Relaxed crystal structures

Ga12O17 (P63/mmc), relaxed in r2SCAN:
{"group": "P6_3/mmc", "cell": {"a": 5.838, "c": 23.479}, "sites": [["Ga", "2d", "1/3", "2/3", 0.75], ["Ga", "12k", 0.8326, 0.6652, 0.1067], ["Ga", "4f", "1/3", "2/3", 0.0243], ["Ga", "4f", "1/3", "2/3", 0.1751], ["Ga", "2a", 0, 0, 0], ["O", "12k", 0.1574, 0.3148, 0.0501], ["O", "12k", 0.5046, 0.0092, 0.1465], ["O", "4f", "2/3", "1/3", 0.056], ["O", "4e", 0, 0, 0.1418], ["O", "2c", "1/3", "2/3", 0.25]]}

GaO (Pbca), relaxed in r2SCAN:
{"group": "Pbca", "cell": {"a": 8.361, "b": 5.468, "c": 5.011}, "sites": [["Ga", "8c", 0.1357, 0.4323, 0.0386], ["O", "8c", 0.1967, 0.3753, 0.3957]]}

GaO (Pbca), relaxed in HSE06:
{"group": "Pbca", "cell": {"a": 8.368, "b": 5.504, "c": 5.049}, "sites": [["Ga", "8c", 0.1371, 0.4315, 0.0347], ["O", "8c", 0.1993, 0.3719, 0.3882]]}

Gd16Ga8O35 (P1), relaxed in r2SCAN:
{"group": "P1", "cell": {"a": 7.551, "b": 10.7, "c": 11.393, "alpha": 89.78, "beta": 108.5, "gamma": 90.23}, "sites": [["Gd", "1a", 0.5225, 0.1057, 0.7861], ["Gd", "1a", 0.48, 0.6035, 0.7247], ["Gd", "1a", 0.4962, 0.8771, 0.227], ["Gd", "1a", 0.5153, 0.3773, 0.2828], ["Gd", "1a", 0.0239, 0.0913, 0.8123], ["Gd", "1a", 0.9817, 0.5903, 0.7043], ["Gd", "1a", 0.9755, 0.8978, 0.2021], ["Gd", "1a", 0.0226, 0.3938, 0.305], ["Gd", "1a", 0.3398, 0.1223, 0.4406], ["Gd", "1a", 0.6623, 0.6132, 0.0695], ["Gd", "1a", 0.6621, 0.8697, 0.5707], ["Gd", "1a", 0.3346, 0.3628, 0.9448], ["Gd", "1a", 0.8378, 0.1136, 0.419], ["Gd", "1a", 0.1672, 0.613, 0.0949], ["Gd", "1a", 0.1665, 0.8755, 0.5942], ["Gd", "1a", 0.8401, 0.3722, 0.9201], ["Ga", "1a", 0.2092, 0.1445, 0.1314], ["Ga", "1a", 0.7941, 0.6682, 0.3824], ["Ga", "1a", 0.7908, 0.8151, 0.8813], ["Ga", "1a", 0.2125, 0.3163, 0.6301], ["Ga", "1a", 0.6541, 0.168, 0.1155], ["Ga", "1a", 0.3444, 0.6738, 0.3928], ["Ga", "1a", 0.3481, 0.818, 0.8953], ["Ga", "1a", 0.6587, 0.3189, 0.6158], ["O", "1a", 0.791, 0.2294, 0.7533], ["O", "1a", 0.2159, 0.7289, 0.7578], ["O", "1a", 0.2226, 0.772, 0.2567], ["O", "1a", 0.7876, 0.2565, 0.2531], ["O", "1a", 0.2327, 0.2309, 0.7744], ["O", "1a", 0.7698, 0.7318, 0.7359], ["O", "1a", 0.7722, 0.758, 0.2373], ["O", "1a", 0.2363, 0.2564, 0.2741], ["O", "1a", 0.7846, 0.5058, 0.3419], ["O", "1a", 0.7849, 0.9803, 0.8475], ["O", "1a", 0.2128, 0.4819, 0.6585], ["O", "1a", 0.0776, 0.2321, 0.9819], ["O", "1a", 0.9368, 0.7276, 0.5309], ["O", "1a", 0.9372, 0.762, 0.0325], ["O", "1a", 0.0714, 0.2579, 0.4797], ["O", "1a", 0.4287, 0.2322, 0.1189], ["O", "1a", 0.5755, 0.7372, 0.3946], ["O", "1a", 0.5726, 0.7466, 0.8957], ["O", "1a", 0.4328, 0.2504, 0.6177], ["O", "1a", 0.6357, 0.2245, 0.9616], ["O", "1a", 0.3668, 0.7271, 0.5479], ["O", "1a", 0.3661, 0.7645, 0.0504], ["O", "1a", 0.6362, 0.2609, 0.4618], ["O", "1a", 0.7013, 0.0077, 0.1713], ["O", "1a", 0.2917, 0.5183, 0.3252], ["O", "1a", 0.3016, 0.9766, 0.8346], ["O", "1a", 0.7003, 0.4789, 0.6712], ["O", "1a", 0.0793, 0.9872, 0.397], ["O", "1a", 0.9211, 0.4873, 0.109], ["O", "1a", 0.922, 0.0008, 0.6099], ["O", "1a", 0.0803, 0.5023, 0.9018], ["O", "1a", 0.5622, 0.0014, 0.3956], ["O", "1a", 0.4351, 0.5004, 0.1105], ["O", "1a", 0.4374, 0.9865, 0.6107], ["O", "1a", 0.5648, 0.4838, 0.8994]]}

Ga3O4 (P63mc), relaxed in r2SCAN:
{"group": "P6_3mc", "cell": {"a": 5.833, "c": 22.042}, "sites": [["Ga", "2b", "2/3", "1/3", 0.238], ["Ga", "6c", 0.8335, 0.1665, 0.1121], ["Ga", "6c", 0.8325, 0.1675, 0.3855], ["Ga", "2b", "1/3", "2/3", 0.0254], ["Ga", "2b", "1/3", "2/3", 0.4722], ["Ga", "2b", "1/3", "2/3", 0.195], ["Ga", "2b", "1/3", "2/3", 0.3072], ["Ga", "2a", 0, 0, -0.0009], ["O", "6c", 0.1575, 0.8425, 0.0538], ["O", "6c", 0.1566, 0.8434, 0.4471], ["O", "6c", 0.5043, 0.4957, 0.1568], ["O", "6c", 0.5003, 0.4997, 0.3455], ["O", "2b", "2/3", "1/3", 0.0595], ["O", "2b", "2/3", "1/3", 0.4403], ["O", "2a", 0, 0, 0.151], ["O", "2a", 0, 0, 0.3483]]}

Ga5O7 (Pc), relaxed in r2SCAN:
{"group": "Pn", "cell": {"a": 8.509, "b": 8.103, "c": 9.104, "beta": 110.64}, "sites": [["Ga", "2a", 0.055, 0.2864, 0.995], ["Ga", "2a", -0.0832, 0.7509, 0.1331], ["Ga", "2a", -0.0712, 0.75, 0.4615], ["Ga", "2a", -0.0756, 0.7529, 0.7954], ["Ga", "2a", 0.1876, 0.9367, 0.0562], ["Ga", "2a", 0.6515, 0.5476, 0.8724], ["Ga", "2a", 0.0725, 0.0871, 0.3421], ["Ga", "2a", 0.7784, 0.4088, 0.5887], ["Ga", "2a", 0.0801, 0.0759, 0.6851], ["Ga", "2a", 0.7654, 0.4209, 0.2404], ["O", "2a", -0.0335, 0.2982, 0.306], ["O", "2a", 0.8811, 0.2022, 0.6255], ["O", "2a", 0.2782, 0.1557, 0.0816], ["O", "2a", 0.279, 0.1871, 0.4137], ["O", "2a", 0.2839, 0.17, 0.755], ["O", "2a", 0.5506, 0.3436, 0.8374], ["O", "2a", 0.5704, 0.3063, 0.5152], ["O", "2a", 0.5558, 0.3302, 0.1727], ["O", "2a", 0.0457, 0.9614, 0.1699], ["O", "2a", 0.0467, 0.9648, 0.5008], ["O", "2a", 0.0574, 0.9542, 0.8447], ["O", "2a", 0.7793, 0.5539, 0.7419], ["O", "2a", 0.7857, 0.5375, 0.4246], ["O", "2a", 0.7821, 0.5479, 0.081]]}

Gd24Ga8O47 (Pm), relaxed in r2SCAN:
{"group": "Pm", "cell": {"a": 11.266, "b": 8.978, "c": 10.939, "beta": 90.06}, "sites": [["Gd", "2c", 0.1056, 0.1956, 0.207], ["Gd", "2c", 0.1108, 0.1903, 0.7046], ["Gd", "2c", 0.8992, 0.1917, 0.4591], ["Gd", "2c", 0.8978, 0.1929, 0.9558], ["Gd", "2c", 0.6094, 0.3076, 0.2083], ["Gd", "2c", 0.6085, 0.3073, 0.7066], ["Gd", "2c", 0.395, 0.3041, 0.4584], ["Gd", "2c", 0.3978, 0.307, 0.9573], ["Gd", "1a", 0.4073, 0, 0.1814], ["Gd", "1a", 0.398, 0, 0.6829], ["Gd", "1a", 0.6073, 0, 0.4352], ["Gd", "1a", 0.6077, 0, 0.9319], ["Gd", "1b", 0.8988, 0.5, 0.1849], ["Gd", "1b", 0.9005, 0.5, 0.6851], ["Gd", "1b", 0.1062, 0.5, 0.4352], ["Gd", "1b", 0.1072, 0.5, 0.9331], ["Ga", "1a", 0.1973, 0, 0.4575], ["Ga", "1a", 0.1971, 0, 0.9768], ["Ga", "1a", 0.8112, 0, 0.2231], ["Ga", "1a", 0.8116, 0, 0.7235], ["Ga", "1b", 0.696, 0.5, 0.4743], ["Ga", "1b", 0.6959, 0.5, 0.9734], ["Ga", "1b", 0.3107, 0.5, 0.2235], ["Ga", "1b", 0.3106, 0.5, 0.7241], ["O", "2c", 0.0192, 0.3397, 0.0729], ["O", "2c", 0.0188, 0.3407, 0.5716], ["O", "2c", 0.9871, 0.3403, 0.3218], ["O", "2c", 0.989, 0.3399, 0.8217], ["O", "2c", 0.5206, 0.1592, 0.0711], ["O", "2c", 0.5189, 0.1597, 0.571], ["O", "2c", 0.4883, 0.1598, 0.3209], ["O", "2c", 0.4882, 0.1606, 0.8218], ["O", "2c", 0.2673, 0.1547, 0.0667], ["O", "2c", 0.2661, 0.1553, 0.564], ["O", "2c", 0.7419, 0.1562, 0.31], ["O", "2c", 0.741, 0.1565, 0.8095], ["O", "2c", 0.7662, 0.3438, 0.0601], ["O", "2c", 0.7664, 0.3433, 0.5602], ["O", "2c", 0.2396, 0.343, 0.309], ["O", "2c", 0.2412, 0.3438, 0.8116], ["O", "1a", 0.2195, 0, 0.8113], ["O", "1a", 0.7889, 0, 0.0567], ["O", "1a", 0.7874, 0, 0.5576], ["O", "1b", 0.7187, 0.5, 0.3078], ["O", "1b", 0.7188, 0.5, 0.8074], ["O", "1b", 0.288, 0.5, 0.0571], ["O", "1b", 0.2877, 0.5, 0.5576], ["O", "1a", 0.0454, 0, 0.0451], ["O", "1a", 0.0439, 0, 0.547], ["O", "1a", 0.9646, 0, 0.2906], ["O", "1a", 0.9619, 0, 0.7956], ["O", "1b", 0.5439, 0.5, 0.0419], ["O", "1b", 0.5443, 0.5, 0.5431], ["O", "1b", 0.4625, 0.5, 0.2915], ["O", "1b", 0.4626, 0.5, 0.7929]]}

Gd12Ga4O23 (Pm), relaxed in r2SCAN:
{"group": "Pm", "cell": {"a": 11.245, "b": 9.011, "c": 5.48, "beta": 89.57}, "sites": [["Gd", "2c", 0.11, 0.1957, 0.418], ["Gd", "2c", 0.887, 0.2017, 0.8988], ["Gd", "2c", 0.6009, 0.3076, 0.4073], ["Gd", "2c", 0.3892, 0.3032, 0.9131], ["Gd", "1a", 0.3914, 0, 0.361], ["Gd", "1a", 0.5996, 0, 0.8574], ["Gd", "1b", 0.8946, 0.5, 0.3626], ["Gd", "1b", 0.101, 0.5, 0.8692], ["Ga", "1a", 0.1653, 0, 0.9535], ["Ga", "1a", 0.8074, 0, 0.4315], ["Ga", "1b", 0.6864, 0.5, 0.9388], ["Ga", "1b", 0.3073, 0.5, 0.4443], ["O", "2c", 0.0114, 0.3365, 0.1391], ["O", "2c", 0.9834, 0.3439, 0.6375], ["O", "2c", 0.5147, 0.1593, 0.1356], ["O", "2c", 0.4825, 0.1602, 0.6371], ["O", "2c", 0.2598, 0.1549, 0.1207], ["O", "2c", 0.7362, 0.1557, 0.6043], ["O", "2c", 0.7582, 0.3452, 0.1099], ["O", "2c", 0.2363, 0.346, 0.6211], ["O", "1a", 0.2156, 0, 0.6143], ["O", "1a", 0.7926, 0, 0.0964], ["O", "1b", 0.7134, 0.5, 0.6078], ["O", "1b", 0.281, 0.5, 0.1144], ["O", "1a", 0.9616, 0, 0.5504], ["O", "1b", 0.5358, 0.5, 0.0803], ["O", "1b", 0.4588, 0.5, 0.5775]]}

Gd12Ga4O23 (Pm), relaxed in r2SCAN:
{"group": "Pm", "cell": {"a": 11.241, "b": 9.013, "c": 10.959, "beta": 90.07}, "sites": [["Gd", "2c", 0.11, 0.1986, 0.204], ["Gd", "2c", 0.1074, 0.198, 0.7073], ["Gd", "2c", 0.8805, 0.2063, 0.4525], ["Gd", "2c", 0.8914, 0.1922, 0.9585], ["Gd", "2c", 0.6044, 0.3049, 0.2059], ["Gd", "2c", 0.6016, 0.3063, 0.7068], ["Gd", "2c", 0.3888, 0.3033, 0.4567], ["Gd", "2c", 0.3939, 0.3073, 0.9558], ["Gd", "1a", 0.3938, 0, 0.183], ["Gd", "1a", 0.3924, 0, 0.6785], ["Gd", "1a", 0.6011, 0, 0.4285], ["Gd", "1a", 0.6021, 0, 0.9335], ["Gd", "1b", 0.8952, 0.5, 0.1819], ["Gd", "1b", 0.8934, 0.5, 0.6868], ["Gd", "1b", 0.1001, 0.5, 0.4348], ["Gd", "1b", 0.1012, 0.5, 0.9339], ["Ga", "1a", 0.1611, 0, 0.4729], ["Ga", "1a", 0.1911, 0, 0.9701], ["Ga", "1a", 0.8288, 0, 0.226], ["Ga", "1a", 0.8084, 0, 0.7195], ["Ga", "1b", 0.6831, 0.5, 0.4722], ["Ga", "1b", 0.6902, 0.5, 0.9721], ["Ga", "1b", 0.3091, 0.5, 0.222], ["Ga", "1b", 0.3064, 0.5, 0.722], ["O", "2c", 0.0136, 0.3409, 0.0701], ["O", "2c", 0.0096, 0.3397, 0.5712], ["O", "2c", 0.9835, 0.3402, 0.3194], ["O", "2c", 0.9828, 0.3404, 0.8218], ["O", "2c", 0.5131, 0.1599, 0.0698], ["O", "2c", 0.5138, 0.1596, 0.569], ["O", "2c", 0.4807, 0.1598, 0.3193], ["O", "2c", 0.4821, 0.1598, 0.8196], ["O", "2c", 0.2607, 0.1567, 0.0566], ["O", "2c", 0.2565, 0.1538, 0.5571], ["O", "2c", 0.7333, 0.155, 0.3086], ["O", "2c", 0.7379, 0.1554, 0.806], ["O", "2c", 0.7609, 0.3446, 0.0585], ["O", "2c", 0.7556, 0.3466, 0.5599], ["O", "2c", 0.2365, 0.3461, 0.3082], ["O", "2c", 0.2363, 0.3451, 0.8096], ["O", "1a", 0.2077, 0, 0.3012], ["O", "1a", 0.2145, 0, 0.8046], ["O", "1a", 0.7808, 0, 0.0556], ["O", "1a", 0.7935, 0, 0.5518], ["O", "1b", 0.715, 0.5, 0.308], ["O", "1b", 0.7125, 0.5, 0.8063], ["O", "1b", 0.2828, 0.5, 0.0566], ["O", "1b", 0.2797, 0.5, 0.5569], ["O", "1a", 0.0385, 0, 0.0362], ["O", "1a", 0.9649, 0, 0.7754], ["O", "1b", 0.5382, 0.5, 0.0396], ["O", "1b", 0.5332, 0.5, 0.5423], ["O", "1b", 0.4603, 0.5, 0.2902], ["O", "1b", 0.4577, 0.5, 0.7913]]}
